Relaxed surfaces of ScNb2O6 (P21/c)

Miller indices refer to the conventional cell with roughly a = 7.9 Å, b = 4.8 Å, c = 5.7 Å, beta = 94.2°. A slab's termination, or an adsorbate's site, needn't be the most stable one. Unless it was free, the lattice is the bulk crystal's, which may come from another functional.

A (11-1) slab (16 Nb, 48 O and 8 Sc atoms, net moment 3.9 μB), relaxed in r2SCAN:
72
Lattice="7.4336 0 0 -3.4891 8.5242 0 0 0 27.7062" pbc="T T F"
O 5.173 2.851 7.361
O -1.125 5.631 7.447
O 0.108 8.409 7.373
Nb -0.521 7.099 8.444
Nb 5.722 4.087 8.539
O 3.828 5.091 8.512
O 1.401 6.174 8.529
O 6.237 0.386 8.578
Sc 4.352 1.391 8.568
O -2.359 7.851 8.615
O 2.486 2.39 8.664
O 0.189 3.481 8.688
Nb 3.221 7.04 8.867
Sc 0.644 1.396 9.017
Nb 2.032 4.27 9.069
O 5.1 2.92 9.968
O 0.116 8.404 9.979
O -1.047 5.69 10.087
O 3.287 7.09 10.711
O 0.591 1.38 10.944
O 2.049 4.297 10.887
Nb 3.617 0.089 11.906
O 5.503 0.682 12.025
O 3.159 1.913 12.018
Nb -0.935 5.639 12.014
O 0.822 6.574 12.041
Sc 5.048 2.834 12.106
O -1.654 7.612 12.066
O -0.528 3.789 12.176
O 4.545 4.978 12.153
Nb 2.779 5.82 12.323
Nb 3.855 8.395 12.253
Sc 1.284 2.781 12.396
O 0.552 1.288 13.634
O 2.046 4.361 13.56
O 3.325 7.157 13.776
O 0.186 8.448 13.93
O 4.953 2.719 14.147
O -0.986 5.793 14.072
Sc -1.718 4.299 15.31
Nb 4.22 1.261 15.384
O 0.094 3.291 15.53
Nb -0.345 7.21 15.453
O 2.454 2.102 15.553
Sc 1.951 4.247 15.6
O -2.269 7.993 15.64
O 6.177 0.507 15.665
Nb 0.501 1.441 15.692
O 3.841 5.168 15.689
O 1.497 6.399 15.681
Nb 3.383 6.992 15.8
O 4.95 2.784 16.819
O -1.025 5.701 16.762
O 0.223 8.515 16.995
O 0.613 1.391 17.619
O 1.9 4.161 17.738
O 3.394 7.2 17.727
Nb 4.968 2.81 18.637
Sc -1.078 5.685 18.689
Nb 3.778 0.04 18.839
O -0.623 3.6 19.018
O 4.513 4.691 19.043
Sc 2.647 5.689 19.138
O 0.763 6.694 19.128
O -1.564 7.753 19.091
O 5.599 0.906 19.177
O 3.171 1.989 19.194
Nb 1.277 2.994 19.167
Nb -3.402 8.506 19.263
O 0.691 1.45 20.26
O 1.827 4.23 20.346
O 3.403 7.195 20.333

A (10-1) slab (12 Nb, 36 O and 6 Sc atoms, net moment 0.8 μB), relaxed in r2SCAN:
54
Lattice="4.7696 0 0 0 9.3926 0 0 0 28.7477" pbc="T T F"
O 2.957 0.125 7.31
O 2.846 3.202 7.358
O 3.251 6.131 7.517
Nb 2.442 1.564 8.305
Nb 2.546 4.769 8.491
Sc 2.494 7.839 8.465
O 1.33 6.152 9.143
O 1.281 0.162 9.208
O 1.233 3.082 9.251
O 3.683 1.573 9.703
O 3.732 4.606 9.904
O 3.833 7.927 9.86
Nb 0.049 0.171 10.747
Nb 0.073 2.946 10.821
Sc 0.083 6.283 10.76
O 1.102 7.955 11.65
O 0.967 4.602 11.675
O 1.133 1.511 11.846
O 3.427 0.05 12.288
O 3.417 2.962 12.278
O 3.387 6.385 12.257
Sc 2.423 4.694 13.042
Nb 2.461 7.867 13.012
Nb 2.429 1.626 13.384
O 1.504 6.41 14.031
O 1.564 9.368 14.127
O 1.584 3.097 14.168
O 3.969 4.762 14.579
O 3.949 7.883 14.621
O 3.889 1.449 14.717
Nb 0.044 6.233 15.364
Sc 0.038 3.165 15.706
Nb 0.077 9.385 15.736
O 1.002 1.474 16.491
O 1.032 4.897 16.47
O 1.042 7.809 16.46
O 3.517 6.348 16.902
O 3.352 3.257 17.073
O 3.487 9.297 17.098
Nb 2.458 4.912 17.927
Sc 2.468 1.576 17.988
Nb 2.434 7.688 18
O 1.347 3.253 18.844
O 1.448 9.324 18.887
O 1.298 6.286 19.045
O 3.618 4.777 19.496
O 3.666 7.697 19.54
O 3.714 1.707 19.604
Sc 0.11 0.02 20.283
Nb 0.161 3.09 20.257
Nb 0.058 6.295 20.443
O 0.866 1.728 21.231
O 0.462 4.656 21.39
O 0.573 7.734 21.437

A (010) slab (12 Nb, 36 O and 6 Sc atoms, net moment 1.8 μB), relaxed in r2SCAN:
54
Lattice="5.7017 0 0 -0.5591 7.8596 0 0 0 28.7862" pbc="T T F"
O 2.199 4.177 7.342
O 0.286 1.799 7.389
O 3.648 6.814 7.459
Nb 1.623 2.586 8.325
Sc 5.629 0.042 8.517
Nb 3.275 5.331 8.462
O 1.859 0.81 9.108
O 3.55 3.391 9.279
O 5.067 5.811 9.276
O 0.67 3.364 9.729
O 2.138 5.966 9.783
O 4.595 0.826 9.943
Sc 2.798 0.079 10.771
Nb 4.643 2.772 10.785
Nb 0.406 5.125 10.832
O 0.522 7.022 11.633
O 2.959 1.955 11.791
O 4.421 4.522 11.837
O 0.168 1.994 12.23
O 1.673 4.443 12.276
O 3.35 7.068 12.311
Sc 5.68 0.041 13.063
Nb 1.814 2.553 13.222
Nb 3.256 5.398 13.192
O 1.624 0.912 14.116
O 3.271 3.498 14.152
O 4.835 6.034 14.179
O 0.42 3.498 14.634
O 1.984 6.034 14.607
O 4.475 0.912 14.67
Nb 4.664 2.553 15.564
Nb 0.405 5.398 15.594
Sc 2.829 0.041 15.723
O 4.524 4.443 16.51
O 0.499 7.068 16.475
O 3.019 1.994 16.556
O 1.57 4.522 16.949
O 0.108 1.955 16.995
O 3.373 7.022 17.154
Sc 5.649 0.079 18.015
Nb 1.792 2.772 18.001
Nb 3.256 5.125 17.954
O 1.744 0.826 18.843
O 4.989 5.966 19.003
O 3.521 3.364 19.057
O 0.699 3.391 19.507
O 2.216 5.811 19.51
O 4.71 0.81 19.678
Sc 2.778 0.042 20.269
Nb 0.424 5.331 20.324
Nb 4.474 2.586 20.461
O 0.797 6.814 21.327
O 3.137 1.799 21.397
O 5.05 4.177 21.445
